Relaxed surfaces of PtCu3 (Pm-3m)

Miller indices refer to the conventional cell with roughly a = 3.7 Å. A slab's termination, or an adsorbate's site, needn't be the most stable one. Unless it was free, the lattice is the bulk crystal's, which may come from another functional.

A (111) slab (12 Cu and 4 Pt atoms), relaxed in r2SCAN:
16
Lattice="5.2102 0 0 2.6051 4.5122 0 0 0 20.6012" pbc="T T F"
Cu 2.605 0.03 7.131
Cu 1.328 2.241 7.131
Cu 3.882 2.241 7.131
Pt 0 0 7.16
Cu 1.31 0.756 9.246
Cu 3.9 0.756 9.246
Cu 2.605 3 9.246
Pt 5.21 3.008 9.235
Pt 2.605 1.504 11.366
Cu 5.21 1.512 11.355
Cu 3.915 3.756 11.355
Cu 6.506 3.756 11.355
Pt 0 0 13.441
Cu 3.933 2.271 13.47
Cu 6.487 2.271 13.47
Cu 5.21 4.483 13.47

A (111) slab with C added as an adsorbate (1 C, 36 Cu and 12 Pt atoms), relaxed in r2SCAN with the first 24 atoms held:
49
Lattice="7.8154 4.5122 0 0 9.0244 0 0 0 20.6012" pbc="T T F"
Pt 0 0 5.91
Cu 1.328 2.241 5.881
Cu 3.882 2.241 5.881
Cu 0 4.542 5.881
Pt 2.605 4.512 5.91
Cu 5.21 4.542 5.881
Cu 1.277 6.753 5.881
Cu 3.933 6.753 5.881
Cu 6.487 6.753 5.881
Pt 5.21 9.024 5.91
Cu 2.605 9.054 5.881
Cu 6.539 11.266 5.881
Cu 1.31 0.756 7.996
Pt 0 3.008 7.985
Cu 2.605 3 7.996
Pt 5.21 3.008 7.985
Cu 1.295 5.268 7.996
Cu 3.915 5.268 7.996
Cu 6.506 5.268 7.996
Cu 0 7.512 7.996
Pt 2.605 7.52 7.985
Cu 5.21 7.512 7.996
Cu 3.9 9.781 7.996
Cu 6.52 9.781 7.996
Cu 0.003 1.512 10.104
Pt 2.602 1.503 10.121
Cu 1.295 3.759 10.096
Cu 3.925 3.754 10.105
Cu 6.526 3.768 10.087
Cu 2.616 6.027 10.085
Pt 5.221 6.008 10.134
Cu 1.311 8.271 10.104
Cu 3.903 8.266 10.096
Cu 6.528 8.277 10.085
Cu 5.213 10.547 10.105
Pt 7.814 10.542 10.134
Pt 0.118 0.068 12.248
Cu 1.322 2.318 12.24
Cu 3.938 2.274 12.207
Cu 0.02 4.471 12.217
Pt 2.596 4.538 12.162
Cu 1.385 6.793 12.208
Cu 3.882 6.806 12.217
Cu 6.575 6.827 12.208
Cu 2.669 9.01 12.24
Pt 5.228 9.003 12.162
Cu 5.138 4.575 12.315
Cu 6.531 11.187 12.315
C 6.586 3.803 13.207

A (111) slab with C added as an adsorbate (1 C, 36 Cu and 12 Pt atoms), relaxed in r2SCAN with the first 24 atoms held:
49
Lattice="7.8154 4.5122 0 0 9.0244 0 0 0 20.6012" pbc="T T F"
Pt 0 0 5.91
Cu 1.328 2.241 5.881
Cu 3.882 2.241 5.881
Cu 0 4.542 5.881
Pt 2.605 4.512 5.91
Cu 5.21 4.542 5.881
Cu 1.277 6.753 5.881
Cu 3.933 6.753 5.881
Cu 6.487 6.753 5.881
Pt 5.21 9.024 5.91
Cu 2.605 9.054 5.881
Cu 6.539 11.266 5.881
Cu 1.31 0.756 7.996
Pt 0 3.008 7.985
Cu 2.605 3 7.996
Pt 5.21 3.008 7.985
Cu 1.295 5.268 7.996
Cu 3.915 5.268 7.996
Cu 6.506 5.268 7.996
Cu 0 7.512 7.996
Pt 2.605 7.52 7.985
Cu 5.21 7.512 7.996
Cu 3.9 9.781 7.996
Cu 6.52 9.781 7.996
Cu 0 1.513 10.092
Pt 2.599 1.501 10.115
Cu 3.924 3.742 10.095
Cu 1.293 3.754 10.095
Pt 0 6.014 10.125
Cu 2.6 6.028 10.115
Pt 5.216 6.013 10.115
Cu 1.294 8.269 10.111
Cu 3.892 8.254 10.095
Cu 6.522 8.266 10.095
Cu 5.215 10.54 10.115
Cu 6.521 12.782 10.111
Cu 1.285 2.247 12.228
Cu 0 4.414 12.207
Pt 2.615 4.46 12.164
Cu 5.184 4.466 12.207
Cu 3.888 6.737 12.216
Cu 6.53 6.759 12.228
Cu 2.631 8.978 12.207
Pt 5.2 8.973 12.164
Cu 3.927 11.25 12.216
Pt 0 0.021 12.267
Cu 1.357 6.675 12.349
Cu 6.458 11.187 12.349
C 0 7.546 13.326

A (111) slab with CH3 added as an adsorbate (1 C, 36 Cu, 3 H and 12 Pt atoms), relaxed in r2SCAN with the first 24 atoms held:
52
Lattice="7.8154 4.5122 0 0 9.0244 0 0 0 20.6012" pbc="T T F"
Pt 0 0 5.91
Cu 1.328 2.241 5.881
Cu 3.882 2.241 5.881
Cu 0 4.542 5.881
Pt 2.605 4.512 5.91
Cu 5.21 4.542 5.881
Cu 1.277 6.753 5.881
Cu 3.933 6.753 5.881
Cu 6.487 6.753 5.881
Pt 5.21 9.024 5.91
Cu 2.605 9.054 5.881
Cu 6.539 11.266 5.881
Cu 1.31 0.756 7.996
Pt 0 3.008 7.985
Cu 2.605 3 7.996
Pt 5.21 3.008 7.985
Cu 1.295 5.268 7.996
Cu 3.915 5.268 7.996
Cu 6.506 5.268 7.996
Cu 0 7.512 7.996
Pt 2.605 7.52 7.985
Cu 5.21 7.512 7.996
Cu 3.9 9.781 7.996
Cu 6.52 9.781 7.996
Cu 0 1.474 10.12
Pt 2.601 1.501 10.112
Cu 1.289 3.752 10.099
Cu 3.922 3.752 10.099
Cu 6.539 3.775 10.12
Pt 0 6.022 10.112
Cu 2.605 6.032 10.099
Pt 5.215 6.014 10.112
Cu 1.277 8.287 10.12
Cu 3.894 8.264 10.099
Cu 6.527 8.264 10.099
Cu 5.21 10.545 10.099
Cu 1.279 2.273 12.209
Cu 3.931 2.269 12.214
Cu 0 4.486 12.214
Pt 2.605 4.512 12.171
Cu 5.208 4.483 12.209
Cu 1.329 6.781 12.209
Cu 3.885 6.781 12.214
Cu 6.537 6.785 12.209
Cu 2.608 8.995 12.209
Pt 5.21 9.024 12.171
Cu 6.486 11.293 12.209
Pt 0 0 12.376
C 0.001 9.023 14.459
H 0.888 0.516 14.824
H 6.925 5.021 14.824
H 0.005 7.996 14.824

A (111) slab with CH3 added as an adsorbate (1 C, 36 Cu, 3 H and 12 Pt atoms), relaxed in r2SCAN with the first 24 atoms held:
52
Lattice="7.8154 4.5122 0 0 9.0244 0 0 0 20.6012" pbc="T T F"
Pt 0 0 5.91
Cu 1.328 2.241 5.881
Cu 3.882 2.241 5.881
Cu 0 4.542 5.881
Pt 2.605 4.512 5.91
Cu 5.21 4.542 5.881
Cu 1.277 6.753 5.881
Cu 3.933 6.753 5.881
Cu 6.487 6.753 5.881
Pt 5.21 9.024 5.91
Cu 2.605 9.054 5.881
Cu 6.539 11.266 5.881
Cu 1.31 0.756 7.996
Pt 0 3.008 7.985
Cu 2.605 3 7.996
Pt 5.21 3.008 7.985
Cu 1.295 5.268 7.996
Cu 3.915 5.268 7.996
Cu 6.506 5.268 7.996
Cu 0 7.512 7.996
Pt 2.605 7.52 7.985
Cu 5.21 7.512 7.996
Cu 3.9 9.781 7.996
Cu 6.52 9.781 7.996
Cu 0 1.513 10.098
Pt 2.582 1.518 10.146
Cu 1.295 3.756 10.098
Cu 3.923 3.761 10.083
Pt 0 5.989 10.146
Cu 2.614 6.029 10.083
Pt 5.234 6.03 10.146
Cu 1.309 8.258 10.083
Cu 3.892 8.274 10.083
Cu 6.52 8.268 10.098
Cu 5.201 10.541 10.083
Cu 6.506 12.77 10.083
Pt 2.647 4.536 12.144
Pt 0 8.976 12.144
Pt 5.168 9.049 12.144
Cu 3.936 2.288 12.214
Cu 5.224 4.472 12.214
Cu 1.344 6.777 12.214
Cu 3.879 6.8 12.214
Cu 2.592 8.984 12.214
Cu 6.471 11.289 12.214
Cu 1.27 2.275 12.261
Cu 0 4.475 12.261
Cu 6.545 6.787 12.261
C 0 3.008 13.898
H 0.877 2.502 14.33
H 0 4.02 14.33
H 6.939 7.014 14.33
